Relaxed surfaces of Ba9Ga8C48 (P-6m2)

Miller indices refer to the conventional cell with roughly a = 8.6 Å, c = 15.3 Å. A slab's termination, or an adsorbate's site, needn't be the most stable one. Unless it was free, the lattice is the bulk crystal's, which may come from another functional.

A (21-33) slab (45 Ba, 240 C and 40 Ga atoms), relaxed in r2SCAN+rVV10 with the first 153 atoms held:
325
Lattice="17.578 0 0 -2.1053 22.6645 0 0 0 30.2431" pbc="T T F"
C 16.256 3.691 12.423
C 15.895 7.464 12.423
Ba 6.698 11.24 12.387
C 14.851 18.801 12.425
Ba 5.644 22.567 12.392
C 8.67 22.571 12.445
C 10.479 3.699 12.472
Ba 1.404 7.477 12.511
C 9.779 11.253 12.47
C 9.433 15.028 12.478
C 15.254 15.019 12.458
Ba 0.353 18.815 12.507
C 15.897 5.017 12.83
C 9.728 8.794 12.846
C 15.194 12.566 12.833
Ga 4.578 1.241 12.859
C 10.422 1.242 12.859
Ba 13.367 1.242 12.859
C 16.312 1.242 12.859
Ga 3.526 12.574 12.859
C 9.435 12.581 12.885
C 14.902 16.353 12.872
C 8.733 20.13 12.888
C 15.196 10.12 13.239
C 14.85 13.896 13.249
C 14.151 21.45 13.245
C 15.96 2.576 13.272
C 9.779 6.348 13.292
Ga 3.526 10.125 13.27
C 9.375 10.129 13.259
C 8.735 17.684 13.295
Ga 2.473 21.457 13.27
C 8.373 21.458 13.296
Ba 6.697 3.888 13.621
Ba 5.647 15.218 13.619
Ba 1.407 0.128 13.738
C 15.96 0.115 13.686
C 9.785 3.905 13.71
C 9.375 7.668 13.673
C 15.196 7.67 13.651
Ba 0.354 11.463 13.741
C 14.845 11.45 13.651
C 8.734 15.234 13.706
C 8.384 19.014 13.706
C 14.14 19.006 13.655
C 9.776 1.452 14.119
Ga 3.526 5.226 14.092
C 9.436 5.227 14.12
C 15.194 5.224 14.066
C 14.853 8.998 14.066
C 8.732 12.788 14.12
Ga 2.473 16.558 14.092
C 8.376 16.561 14.112
C 14.148 16.554 14.072
C 13.791 20.328 14.064
Ga 3.526 2.777 14.503
C 9.433 2.783 14.534
C 15.254 2.784 14.512
C 14.845 6.547 14.475
C 8.67 10.337 14.499
Ga 2.473 14.109 14.503
C 8.382 14.111 14.53
C 14.142 14.102 14.478
C 13.789 17.883 14.478
C 7.679 21.666 14.532
C 9.433 0.332 14.944
C 15.254 0.323 14.925
C 14.851 4.105 14.891
Ba 5.644 7.871 14.858
C 8.67 7.876 14.912
C 8.374 11.667 14.938
C 14.15 11.659 14.889
C 13.79 15.433 14.89
Ba 4.593 19.209 14.854
C 7.673 19.222 14.936
Ba 0.353 4.119 14.973
Ba -0.701 15.446 14.977
C 14.902 1.658 15.338
Ga 2.473 9.21 15.325
C 8.317 9.21 15.325
Ba 11.262 9.21 15.325
C 14.207 9.211 15.326
C 13.792 12.986 15.296
C 7.622 16.763 15.313
Ga 1.42 20.543 15.325
C 13.088 20.535 15.299
C 8.733 5.435 15.354
C 7.33 20.55 15.351
Ga 2.473 6.761 15.736
C 14.151 6.754 15.711
C 13.854 10.545 15.739
Ga 1.42 18.094 15.736
C 7.27 18.098 15.726
C 13.091 18.089 15.706
C 12.745 21.864 15.716
C 8.735 2.989 15.761
C 8.373 6.763 15.762
C 7.674 14.317 15.758
Ba 5.647 0.522 16.085
C 14.14 4.31 16.121
Ba 4.592 11.857 16.087
C 7.27 15.636 16.139
C 13.091 15.639 16.117
C 12.739 19.419 16.117
C 8.734 0.538 16.172
C 8.384 4.319 16.173
Ba -0.698 8.097 16.204
C 13.854 8.084 16.152
C 7.679 11.874 16.177
Ba -1.751 19.432 16.208
C 14.148 1.858 16.539
C 13.791 5.632 16.53
C 13.089 13.193 16.532
C 12.748 16.967 16.532
Ga 2.473 1.863 16.558
C 8.376 1.865 16.579
C 7.671 9.421 16.585
Ga 1.42 13.195 16.559
C 7.33 13.196 16.586
C 6.627 20.757 16.587
C 13.789 3.187 16.944
C 12.74 14.516 16.941
C 12.036 22.071 16.944
C 7.679 6.97 16.999
Ga 1.42 10.746 16.969
C 7.328 10.751 17
C 13.149 10.753 16.978
C 6.564 18.306 16.965
Ga 0.368 22.078 16.97
C 6.277 22.08 16.996
Ba 4.593 4.513 17.32
Ba 3.538 15.84 17.324
C 13.79 0.737 17.356
Ba 16.877 0.75 17.444
C 7.673 4.526 17.402
C 7.328 8.301 17.41
C 13.149 8.292 17.391
C 12.745 12.074 17.358
Ba 15.826 12.088 17.44
C 6.564 15.844 17.378
C 6.268 19.636 17.404
C 12.045 19.628 17.356
C 7.622 2.067 17.779
Ga 1.42 5.847 17.791
C 13.088 5.839 17.765
C 7.33 5.854 17.817
C 12.796 9.626 17.804
C 6.627 13.403 17.821
Ga 0.368 17.179 17.792
C 6.212 17.179 17.791
Ba 9.157 17.179 17.792
C 12.102 17.179 17.792
C 11.687 20.954 17.763
Ba 1.957 6.707 8.446
Ba 2.832 17.91 8.379
Ba 8.077 21.903 8.442
C 0.544 19.402 8.689
C 0.371 16.88 8.806
C -0.018 20.565 8.854
C 1.068 3.139 9.012
C 0.156 14.412 8.978
C 10.916 21.988 9.022
C -0.082 18.152 9.142
Ga 7.418 0.756 9.225
Ba 13.509 15.671 9.214
C 12.658 0.497 9.285
C 0.664 4.365 9.302
C -0.311 15.717 9.311
C 11.142 19.452 9.341
C 1.245 0.644 9.423
Ba 1.821 22.442 9.369
Ba 2.701 10.976 9.508
Ga 5.071 20.902 9.516
Ba 8.977 3.692 9.648
C 0.292 12.007 9.565
C 0.674 1.915 9.669
C -0.336 13.284 9.714
C 10.697 20.709 9.656
C -1.038 20.865 9.791
Ga 5.564 7.148 9.859
C 0.292 9.53 9.929
C 11.353 17.067 9.954
C 11.883 3.338 10.128
C -0.054 7.069 10.089
C -1.176 18.394 10.081
C -1.435 22.205 10.118
C -0.224 10.859 10.235
C 10.803 18.356 10.19
C 11.832 0.836 10.394
C -0.189 4.62 10.432
Ba 13.394 8.413 10.394
C 11.394 14.659 10.424
C -1.214 15.935 10.443
Ga 4.782 15.853 10.403
C 11.595 4.525 10.524
Ga 5.81 4.714 10.453
C -0.397 8.411 10.486
C -1.567 19.717 10.46
Ga 5.987 2.231 10.734
C 10.855 15.956 10.702
C 11.472 2.149 10.781
C 17.373 2.155 10.809
C 17.014 5.97 10.81
C 11.389 12.213 10.795
C -1.244 13.479 10.837
C 15.953 17.256 10.825
Ba 6.908 18.356 10.773
Ga 4.825 13.526 10.898
C 9.855 21.021 10.861
C 11.258 9.761 11.131
C 10.858 13.515 11.078
Ba 1.668 14.842 11.116
Ba 2.7 3.413 11.205
C 17.006 3.487 11.208
C 15.977 14.806 11.24
C 9.393 22.336 11.211
C 15.239 22.376 11.219
C 16.327 11.038 11.251
C 9.938 18.586 11.335
C 11.156 7.302 11.445
C 10.775 11.071 11.411
Ga 3.682 19.965 11.481
C 16.985 1.032 11.612
Ga 4.49 8.575 11.593
C 16.283 8.595 11.623
C 15.925 12.358 11.621
C 15.199 19.921 11.62
C 10.906 4.856 11.717
C 9.499 19.903 11.686
C 10.689 8.621 11.785
C 9.891 16.152 11.75
C 10.749 2.373 12.022
C 16.247 6.136 12.02
C 15.908 9.915 12.022
Ga 3.718 17.543 12.021
C 15.212 17.472 12.036
C 14.849 21.244 12.016
Ga 4.49 6.127 12.052
C 10.606 6.198 12.122
C 9.86 13.705 12.118
C 9.519 17.471 12.126
C 13.044 3.399 18.137
C 7.305 3.402 18.201
C 12.833 7.178 18.219
C 6.617 10.96 18.216
Ga 0.036 14.731 18.204
C 6.259 14.726 18.217
C 12.152 14.672 18.243
C 11.757 18.514 18.204
C 5.564 22.29 18.22
Ga 1.415 3.398 18.354
C 12.983 0.957 18.509
C 7.302 0.953 18.62
C 12.703 4.727 18.56
Ba 3.355 8.5 18.625
C 6.594 8.514 18.619
C 6.235 12.277 18.603
C 11.796 16.015 18.608
C 5.542 19.836 18.625
C 12.446 12.309 18.779
C 12.612 2.278 18.89
Ba 2.21 19.699 18.903
C 6.591 6.071 19.021
C 6.217 9.838 19.001
C 5.502 17.333 19.032
C 10.902 21.142 18.956
C 5.205 21.16 19.037
Ga 0.421 9.983 19.111
Ga -0.967 21.091 19.108
C 12.571 9.858 19.218
C 12.234 13.66 19.22
Ga 0.157 7.362 19.276
Ga -1.226 18.582 19.332
C 10.462 22.458 19.253
C 6.558 3.627 19.408
C 6.192 7.386 19.399
C 5.424 14.915 19.401
C 5.189 18.678 19.412
C 11.051 18.813 19.491
C 12.477 7.404 19.615
Ba 14.442 15.623 19.649
C 12.525 11.217 19.694
C 5.314 12.466 19.706
C 6.583 1.182 19.849
C 6.163 4.951 19.786
C 12.047 4.983 19.83
C 5.008 16.246 19.767
C 11.34 16.415 19.889
C 10.605 20.078 19.86
Ba 3.361 1.143 20.009
C 11.749 2.576 20.029
C 12.601 8.748 20.137
C 5.335 10.033 20.135
Ba 2.412 13.088 20.068
C 4.895 13.784 20.072
C 6.176 2.509 20.217
C 11.697 0.214 20.259
Ga -0.076 2.81 20.35
C 11.083 17.592 20.255
Ba 13.435 20.209 20.334
C 4.515 21.388 20.29
Ga 0.185 0.355 20.441
Ba 14.891 5.713 20.368
C 12.145 6.275 20.438
C 4.766 11.329 20.398
Ga -1.033 13.137 20.368
C 11.461 3.845 20.496
C 5.277 7.577 20.508
C 11.186 1.318 20.576
C 4.534 19.043 20.591
C 6.27 0.034 20.679
C 5.124 5.147 20.784
C 4.866 8.888 20.863
C 4.597 6.438 21.049
C 4.224 20.201 20.993
Ba 9.074 3.013 21.094
Ga -0.511 8.626 21.233
Ga 0.013 11.104 21.326
C 5.317 2.818 21.401
Ba 2.202 5.253 21.531
C 4.635 4.014 21.551
Ba 13.787 10.481 21.818
C 5.612 0.434 21.865
C 5.262 1.6 22.154
Ba 3.388 10.197 22.504

A (30-34) slab (45 Ba, 240 C and 40 Ga atoms), relaxed in r2SCAN+rVV10 with the first 116 atoms held:
325
Lattice="8.6032 0 0 0 54.799 0 0 0 26.2207" pbc="T T F"
Ga 2.151 1.704 11.308
Ga 6.453 1.704 11.308
Ga 2.151 38.237 11.308
Ga 6.453 38.237 11.308
C 1.435 13.614 11.632
C 2.87 13.607 11.626
C 5.733 13.607 11.626
C 7.168 13.614 11.632
C 1.43 31.883 11.628
C 7.173 31.883 11.628
Ba 0 40.95 11.591
Ba 4.302 40.952 11.587
C 2.869 50.143 11.622
C 5.734 50.143 11.622
C 1.436 50.151 11.627
C 7.167 50.151 11.627
C 2.861 31.935 11.663
C 5.743 31.935 11.663
C 3.581 7.335 11.99
C 5.022 7.335 11.99
C 0.714 7.391 12.033
C 7.889 7.391 12.033
C 0.718 25.659 12.031
C 3.583 25.655 12.036
C 5.02 25.655 12.036
C 7.885 25.659 12.031
C 0.72 43.861 12
C 3.588 43.923 12.035
C 5.015 43.923 12.035
C 7.883 43.861 12
Ba 2.147 34.848 12.068
Ba 6.456 34.848 12.068
Ga 4.302 19.296 12.35
Ga 4.302 37.562 12.35
Ga 0 19.295 12.35
Ga 0 37.562 12.35
Ba 0 46.695 12.35
Ba 2.154 22.012 12.628
Ba 6.449 22.012 12.628
C 0.718 12.933 12.669
C 3.584 12.935 12.663
C 5.02 12.935 12.663
C 7.885 12.933 12.669
C 0.714 31.199 12.667
C 7.89 31.199 12.667
C 3.581 31.256 12.71
C 5.022 31.256 12.71
C 0.72 49.529 12.7
C 3.588 49.467 12.666
C 5.016 49.467 12.666
C 7.883 49.529 12.7
C 2.861 6.656 13.037
C 5.743 6.656 13.037
C 1.43 6.709 13.07
C 7.173 6.709 13.07
Ba 0 15.903 13.116
Ba 4.302 15.906 13.113
C 1.436 24.976 13.069
C 2.869 24.983 13.073
C 5.734 24.983 13.073
C 7.167 24.976 13.069
C 1.435 43.239 13.074
C 2.87 43.247 13.078
C 5.733 43.247 13.078
C 7.168 43.239 13.074
Ga 2.151 0.354 13.392
Ga 6.452 0.354 13.392
Ga 2.151 18.62 13.392
Ga 6.452 18.62 13.392
Ba 0 3.068 13.672
Ba 4.302 3.067 13.676
C 1.432 12.26 13.707
C 2.865 12.267 13.711
C 5.738 12.267 13.711
C 7.171 12.26 13.707
C 1.431 30.523 13.71
C 2.866 30.53 13.716
C 5.737 30.53 13.716
C 7.172 30.523 13.71
C 2.872 48.799 13.713
C 5.732 48.799 13.713
C 1.441 48.85 13.747
C 7.162 48.85 13.747
C 0.714 6.04 14.119
C 3.581 5.978 14.085
C 5.022 5.978 14.085
C 7.89 6.04 14.119
C 0.72 24.251 14.074
C 3.588 24.306 14.117
C 5.016 24.306 14.117
C 7.883 24.251 14.074
C 0.718 42.571 14.12
C 3.584 42.575 14.115
C 5.02 42.575 14.115
C 7.885 42.571 14.12
Ba 2.154 51.763 14.152
Ba 6.449 51.763 14.152
Ba 4.302 8.812 14.434
Ga 0 36.211 14.434
Ga 4.302 36.211 14.434
Ga 0 54.478 14.434
Ga 4.302 54.477 14.434
C 0.718 29.851 14.747
C 7.885 29.851 14.747
Ba 2.147 38.928 14.712
Ba 6.456 38.928 14.712
C 0.714 11.583 14.751
C 3.581 11.645 14.784
C 5.022 11.645 14.784
C 7.889 11.583 14.751
C 3.583 29.848 14.753
C 5.02 29.848 14.753
C 3.588 48.115 14.751
C 5.015 48.115 14.751
C 0.72 48.172 14.794
C 7.883 48.172 14.794
Ba 6.386 53.757 6.858
Ba 2.154 43.173 8.06
Ba 6.446 43.175 8.059
Ga 4.3 40.702 8.319
Ga 8.602 40.7 8.306
C 4.96 52.128 8.509
C 7.94 52.205 8.541
Ga 7.462 2.075 8.63
C 3.631 52.115 8.554
C 0.672 52.18 8.576
Ga 5.151 1.363 8.734
Ba 8.599 12.186 8.693
Ba 4.301 37.121 8.691
Ba 8.599 37.122 8.708
C 0.667 16.06 8.878
C 3.641 16.054 8.898
C 4.962 16.054 8.897
C 7.936 16.061 8.878
C 1.508 45.856 8.92
C 2.799 45.852 8.927
C 5.804 45.852 8.927
C 7.095 45.856 8.919
Ba 0 24.48 9.024
C 1.471 27.692 9.006
C 2.792 27.735 8.978
C 5.811 27.734 8.977
C 7.132 27.689 9.005
Ba 4.302 24.464 9.056
C 0.666 34.459 9.112
C 3.633 34.47 9.094
C 4.971 34.471 9.094
C 7.936 34.461 9.114
Ba 4.3 29.982 9.204
Ga 2.149 39.82 9.23
Ga 6.451 39.826 9.229
Ga 2.148 21.962 9.318
Ga 6.455 21.962 9.317
C 2.828 9.95 9.439
C 5.777 9.944 9.436
C 1.5 10.004 9.415
C 7.103 9.997 9.411
C 1.438 51.479 9.548
C 2.857 51.452 9.532
C 5.733 51.466 9.521
C 7.173 51.488 9.532
Ba 2.147 18.351 9.622
Ba 6.456 18.351 9.622
C 1.44 15.169 9.695
C 2.862 15.166 9.7
C 5.741 15.166 9.7
C 7.163 15.17 9.695
C 1.438 33.409 9.678
C 2.863 33.419 9.677
C 5.741 33.419 9.677
C 7.165 33.409 9.678
C 0.71 45.175 9.88
C 3.599 45.232 9.926
C 5.005 45.232 9.927
C 7.893 45.175 9.88
C 3.582 27.133 10.03
C 5.021 27.132 10.03
C 0.704 27.124 10.057
C 7.899 27.124 10.056
Ba 2.162 5.356 10.222
C 0.724 9.099 10.213
C 3.592 9.057 10.215
C 5.012 9.051 10.211
C 7.88 9.093 10.209
Ga 0 21.066 10.221
Ga 4.302 21.066 10.221
Ba 6.479 5.23 10.292
Ga 0.131 2.851 10.514
Ga 4.274 2.879 10.494
C 3.591 14.337 10.622
C 5.012 14.337 10.623
C 0.716 14.361 10.64
C 7.888 14.361 10.641
C 0.713 32.573 10.604
C 3.585 32.627 10.639
C 5.018 32.627 10.639
C 7.89 32.573 10.603
C 0.711 50.826 10.587
C 3.589 50.793 10.573
C 5.019 50.801 10.57
C 7.885 50.829 10.581
Ba 4.229 53.897 10.824
Ba 8.588 54.025 10.762
C 1.447 44.509 10.936
C 7.156 44.509 10.936
C 1.44 26.397 11.048
C 2.869 26.393 11.04
C 5.734 26.393 11.04
C 7.163 26.397 11.048
C 2.867 44.561 10.97
C 5.736 44.562 10.97
C 1.429 8.222 11.097
C 2.86 8.204 11.094
C 5.744 8.192 11.085
C 7.175 8.212 11.088
C 2.859 5.347 15.14
C 5.743 5.347 15.141
C 1.436 5.358 15.147
C 7.168 5.358 15.147
C 1.442 23.594 15.117
C 2.868 23.616 15.134
C 5.735 23.617 15.135
C 7.162 23.595 15.118
C 1.437 41.938 15.17
C 2.866 41.936 15.167
C 5.737 41.936 15.168
C 7.166 41.939 15.17
Ba 4.247 32.747 15.312
Ga 2.149 16.892 15.537
Ga 6.454 16.891 15.537
Ba 0.058 32.714 15.458
Ga 6.457 35.36 15.491
Ga 2.157 35.502 15.55
C 1.432 29.136 15.768
C 2.86 29.136 15.759
C 5.739 29.129 15.753
C 7.172 29.138 15.764
C 1.435 11.077 15.884
C 2.857 11.098 15.898
C 5.746 11.098 15.898
C 7.168 11.077 15.884
C 1.44 47.733 15.941
C 2.868 47.717 15.923
C 5.734 47.717 15.923
C 7.163 47.734 15.94
Ba 4.301 19.546 16.065
Ba 8.602 19.549 16.108
C 0.714 22.873 16.127
C 3.591 22.897 16.144
C 5.011 22.898 16.145
C 7.889 22.871 16.126
C 0.713 4.638 16.154
C 3.588 4.627 16.15
C 5.015 4.629 16.152
C 7.89 4.639 16.154
C 0.716 41.225 16.18
C 3.584 41.225 16.178
C 5.017 41.227 16.178
C 7.886 41.226 16.181
Ga 0 16.027 16.46
Ga 4.301 16.022 16.451
Ga 0.002 52.799 16.56
Ga 4.304 52.801 16.565
C 3.602 28.404 16.738
C 5.018 28.385 16.739
C 0.712 28.393 16.762
C 7.876 28.393 16.769
Ba 2.151 0.688 17.131
Ba 6.457 0.698 17.127
C 1.441 3.82 17.083
C 2.861 3.817 17.081
C 5.742 3.82 17.084
C 7.161 3.823 17.086
C 0.699 10.827 17.1
C 3.598 10.823 17.117
C 5.005 10.823 17.117
C 7.904 10.827 17.1
C 1.435 40.36 17.071
C 2.863 40.364 17.073
C 5.739 40.369 17.075
C 7.166 40.364 17.073
C 3.59 47.464 17.133
C 5.013 47.464 17.133
C 1.447 22.21 17.178
C 2.858 22.203 17.172
C 5.745 22.205 17.174
C 7.157 22.212 17.18
C 0.714 47.483 17.152
C 7.888 47.484 17.152
Ba 2.148 13.619 17.293
Ba 6.455 13.619 17.293
Ga 6.35 33.724 17.5
Ga 2.151 51.991 17.538
Ga 6.457 52.003 17.542
C 2.801 27.696 17.649
Ga 2.285 33.998 17.585
C 0.667 39.281 17.598
C 3.631 39.296 17.616
C 4.969 39.302 17.617
C 7.931 39.282 17.598
C 1.502 27.627 17.687
C 5.753 27.667 17.734
C 7.111 27.66 17.759
C 0.657 2.961 17.906
C 3.643 2.954 17.908
C 4.958 2.955 17.91
C 7.946 2.965 17.909
Ba 8.485 25.344 17.861
C 3.66 21.544 18.133
C 4.943 21.546 18.134
Ba 4.376 36.693 18.097
Ba 8.595 36.66 18.073
C 0.646 21.584 18.171
C 7.957 21.586 18.173
C 2.783 10.728 18.269
C 5.821 10.728 18.269
C 1.506 10.752 18.261
C 7.097 10.752 18.261
C 1.5 47.493 18.338
C 2.814 47.489 18.326
C 5.788 47.491 18.327
C 7.103 47.499 18.338
Ba 6.273 30.336 18.53
Ba 0.003 49.824 18.91
Ba 4.307 49.823 18.876

A (30-34) slab (45 Ba, 240 C and 40 Ga atoms), relaxed in r2SCAN+rVV10 with the first 116 atoms held:
325
Lattice="8.6032 0 0 0 54.799 0 0 0 26.1881" pbc="T T F"
Ga 2.151 1.704 11.308
Ga 6.453 1.704 11.308
Ga 2.151 38.237 11.308
Ga 6.453 38.237 11.308
C 1.435 13.614 11.632
C 2.87 13.607 11.626
C 5.733 13.607 11.626
C 7.168 13.614 11.632
C 1.43 31.883 11.628
C 7.173 31.883 11.628
Ba 0 40.95 11.591
Ba 4.302 40.952 11.587
C 2.869 50.143 11.622
C 5.734 50.143 11.622
C 1.436 50.151 11.627
C 7.167 50.151 11.627
C 2.861 31.935 11.663
C 5.743 31.935 11.663
C 3.581 7.335 11.99
C 5.022 7.335 11.99
C 0.714 7.391 12.033
C 7.889 7.391 12.033
C 0.718 25.659 12.031
C 3.583 25.655 12.036
C 5.02 25.655 12.036
C 7.885 25.659 12.031
C 0.72 43.861 12
C 3.588 43.923 12.035
C 5.015 43.923 12.035
C 7.883 43.861 12
Ba 2.147 34.848 12.068
Ba 6.456 34.848 12.068
Ga 4.302 19.296 12.35
Ga 4.302 37.562 12.35
Ga 0 19.295 12.35
Ga 0 37.562 12.35
Ba 0 46.695 12.35
Ba 2.154 22.012 12.628
Ba 6.449 22.012 12.628
C 0.718 12.933 12.669
C 3.584 12.935 12.663
C 5.02 12.935 12.663
C 7.885 12.933 12.669
C 0.714 31.199 12.667
C 7.89 31.199 12.667
C 3.581 31.256 12.71
C 5.022 31.256 12.71
C 0.72 49.529 12.7
C 3.588 49.467 12.666
C 5.016 49.467 12.666
C 7.883 49.529 12.7
C 2.861 6.656 13.037
C 5.743 6.656 13.037
C 1.43 6.709 13.07
C 7.173 6.709 13.07
Ba 0 15.903 13.116
Ba 4.302 15.906 13.113
C 1.436 24.976 13.069
C 2.869 24.983 13.073
C 5.734 24.983 13.073
C 7.167 24.976 13.069
C 1.435 43.239 13.074
C 2.87 43.247 13.078
C 5.733 43.247 13.078
C 7.168 43.239 13.074
Ga 2.151 0.354 13.392
Ga 6.452 0.354 13.392
Ga 2.151 18.62 13.392
Ga 6.452 18.62 13.392
Ba 0 3.068 13.672
Ba 4.302 3.067 13.676
C 1.432 12.26 13.707
C 2.865 12.267 13.711
C 5.738 12.267 13.711
C 7.171 12.26 13.707
C 1.431 30.523 13.71
C 2.866 30.53 13.716
C 5.737 30.53 13.716
C 7.172 30.523 13.71
C 2.872 48.799 13.713
C 5.732 48.799 13.713
C 1.441 48.85 13.747
C 7.162 48.85 13.747
C 0.714 6.04 14.119
C 3.581 5.978 14.085
C 5.022 5.978 14.085
C 7.89 6.04 14.119
C 0.72 24.251 14.074
C 3.588 24.306 14.117
C 5.016 24.306 14.117
C 7.883 24.251 14.074
C 0.718 42.571 14.12
C 3.584 42.575 14.115
C 5.02 42.575 14.115
C 7.885 42.571 14.12
Ba 2.154 51.763 14.152
Ba 6.449 51.763 14.152
Ba 4.302 8.812 14.434
Ga 0 36.211 14.434
Ga 4.302 36.211 14.434
Ga 0 54.478 14.434
Ga 4.302 54.477 14.434
C 0.718 29.851 14.747
C 7.885 29.851 14.747
Ba 2.147 38.928 14.712
Ba 6.456 38.928 14.712
C 0.714 11.583 14.751
C 3.581 11.645 14.784
C 5.022 11.645 14.784
C 7.889 11.583 14.751
C 3.583 29.848 14.753
C 5.02 29.848 14.753
C 3.588 48.115 14.751
C 5.015 48.115 14.751
C 0.72 48.172 14.794
C 7.883 48.172 14.794
Ba 2.154 54.065 7.197
Ba 6.45 54.065 7.197
Ba 2.154 43.173 8.076
Ba 6.449 43.173 8.076
Ga 0 40.677 8.306
Ga 4.302 40.694 8.307
C 0.697 52.293 8.601
C 3.602 52.289 8.599
C 5.001 52.289 8.599
C 7.906 52.293 8.601
Ba 0 12.195 8.696
Ba 0 37.108 8.709
Ba 4.302 37.103 8.683
Ga 0 1.53 8.842
Ga 4.302 1.519 8.862
C 0.667 16.059 8.877
C 3.641 16.052 8.895
C 4.962 16.052 8.895
C 7.936 16.059 8.877
C 2.799 45.846 8.923
C 5.804 45.846 8.923
C 1.508 45.853 8.917
C 7.095 45.853 8.917
Ba 0 24.48 9.018
C 1.472 27.683 9.001
C 2.793 27.728 8.974
C 5.81 27.728 8.974
C 7.132 27.683 9.001
Ba 4.302 24.463 9.054
C 0.669 34.464 9.121
C 3.63 34.469 9.093
C 4.973 34.469 9.093
C 7.935 34.464 9.121
Ba 4.302 29.974 9.187
Ga 2.158 39.818 9.221
Ga 6.445 39.818 9.221
Ga 2.148 21.96 9.315
Ga 6.456 21.96 9.315
C 1.501 10.014 9.427
C 7.102 10.014 9.427
C 2.828 9.963 9.453
C 5.776 9.963 9.453
C 1.422 51.491 9.542
C 2.881 51.491 9.54
C 5.722 51.491 9.54
C 7.181 51.491 9.542
Ba 2.147 18.348 9.622
Ba 6.456 18.348 9.622
C 1.44 15.17 9.695
C 2.862 15.165 9.699
C 5.741 15.165 9.699
C 7.163 15.17 9.695
C 1.437 33.406 9.676
C 2.864 33.414 9.673
C 5.74 33.414 9.673
C 7.166 33.406 9.676
C 0.71 45.177 9.881
C 3.599 45.231 9.925
C 5.004 45.231 9.925
C 7.893 45.177 9.881
C 3.582 27.129 10.028
C 5.021 27.129 10.028
C 0.705 27.121 10.054
C 7.899 27.121 10.054
Ba 2.144 5.331 10.246
Ba 6.46 5.331 10.246
C 0.723 9.11 10.224
C 3.592 9.07 10.229
C 5.012 9.07 10.229
C 7.88 9.11 10.224
Ga 0 21.063 10.221
Ga 4.302 21.064 10.22
Ga 0 3.083 10.624
Ga 4.302 3.094 10.625
C 3.591 14.337 10.623
C 5.012 14.337 10.623
C 0.716 14.362 10.642
C 7.888 14.362 10.642
C 0.714 32.57 10.603
C 3.585 32.622 10.636
C 5.018 32.622 10.636
C 7.889 32.57 10.603
C 0.718 50.809 10.571
C 3.584 50.799 10.57
C 5.02 50.799 10.57
C 7.885 50.809 10.571
C 1.447 44.51 10.937
C 7.156 44.51 10.937
C 1.44 26.395 11.047
C 2.869 26.392 11.039
C 5.735 26.392 11.039
C 7.163 26.395 11.047
C 2.867 44.562 10.97
C 5.737 44.562 10.97
Ba 0 53.873 10.97
Ba 4.302 53.859 10.972
C 1.428 8.226 11.102
C 2.86 8.208 11.099
C 5.743 8.208 11.099
C 7.175 8.226 11.102
C 2.86 5.352 15.143
C 5.743 5.352 15.143
C 1.442 23.586 15.108
C 2.868 23.611 15.129
C 5.735 23.611 15.129
C 7.161 23.586 15.108
C 1.435 5.364 15.15
C 7.169 5.364 15.15
C 1.438 41.939 15.169
C 2.866 41.938 15.167
C 5.737 41.938 15.167
C 7.166 41.939 15.169
Ba 4.302 32.673 15.447
Ga 2.149 16.888 15.54
Ga 6.455 16.888 15.54
Ga 2.15 35.464 15.505
Ga 6.453 35.464 15.505
C 1.431 29.024 15.681
C 2.863 29.031 15.679
C 5.74 29.031 15.679
C 7.173 29.024 15.681
Ba 0 32.693 15.842
C 1.435 11.077 15.884
C 2.857 11.098 15.898
C 5.746 11.098 15.898
C 7.168 11.077 15.884
C 1.441 47.736 15.942
C 2.868 47.72 15.924
C 5.735 47.72 15.924
C 7.162 47.736 15.942
Ba 0 19.543 16.111
Ba 4.302 19.543 16.066
C 0.715 22.858 16.111
C 3.592 22.89 16.136
C 5.012 22.89 16.136
C 7.889 22.858 16.111
C 0.713 4.649 16.16
C 3.588 4.638 16.158
C 5.015 4.638 16.158
C 7.89 4.649 16.16
C 0.716 41.229 16.179
C 3.585 41.237 16.182
C 5.019 41.237 16.182
C 7.887 41.229 16.179
Ga 0 16.023 16.461
Ga 4.302 16.018 16.451
C 0.72 28.113 16.516
C 3.594 28.138 16.512
C 5.009 28.138 16.512
C 7.883 28.113 16.516
Ga 0 52.835 16.554
Ga 4.302 52.829 16.555
C 1.442 3.842 17.101
C 2.861 3.84 17.099
C 5.742 3.84 17.099
C 7.162 3.842 17.101
C 0.699 10.825 17.099
C 3.598 10.821 17.116
C 5.005 10.821 17.116
C 7.904 10.825 17.099
C 1.434 40.376 17.078
C 2.862 40.396 17.092
C 5.741 40.396 17.092
C 7.17 40.376 17.078
C 3.591 47.479 17.137
C 5.012 47.479 17.137
Ba 2.15 0.721 17.153
Ba 6.453 0.721 17.153
C 1.446 22.2 17.167
C 2.858 22.197 17.164
C 5.745 22.197 17.164
C 7.157 22.2 17.167
C 0.714 47.495 17.155
C 7.889 47.495 17.155
Ba 2.148 13.616 17.3
Ba 6.455 13.616 17.3
C 1.497 27.173 17.276
C 2.813 27.224 17.252
C 5.79 27.224 17.252
C 7.106 27.173 17.276
Ga 2.148 52.019 17.535
Ga 6.455 52.019 17.535
Ga 2.546 34.2 17.629
Ga 6.057 34.2 17.629
C 0.67 39.297 17.612
C 7.933 39.297 17.612
C 3.632 39.371 17.7
C 4.971 39.371 17.7
C 0.657 2.995 17.934
C 3.644 2.986 17.935
C 4.959 2.986 17.935
C 7.947 2.995 17.934
C 3.66 21.551 18.133
C 4.943 21.551 18.133
Ba 0 36.668 18.087
C 0.648 21.586 18.173
C 7.955 21.586 18.173
Ba 0 25.001 18.168
C 1.506 10.746 18.26
C 2.782 10.722 18.268
C 5.821 10.722 18.268
C 7.097 10.746 18.26
C 1.5 47.518 18.341
C 2.814 47.516 18.33
C 5.789 47.516 18.33
C 7.103 47.518 18.341
Ba 4.302 36.862 18.364
Ba 0 49.853 18.9
Ba 4.302 49.852 18.872
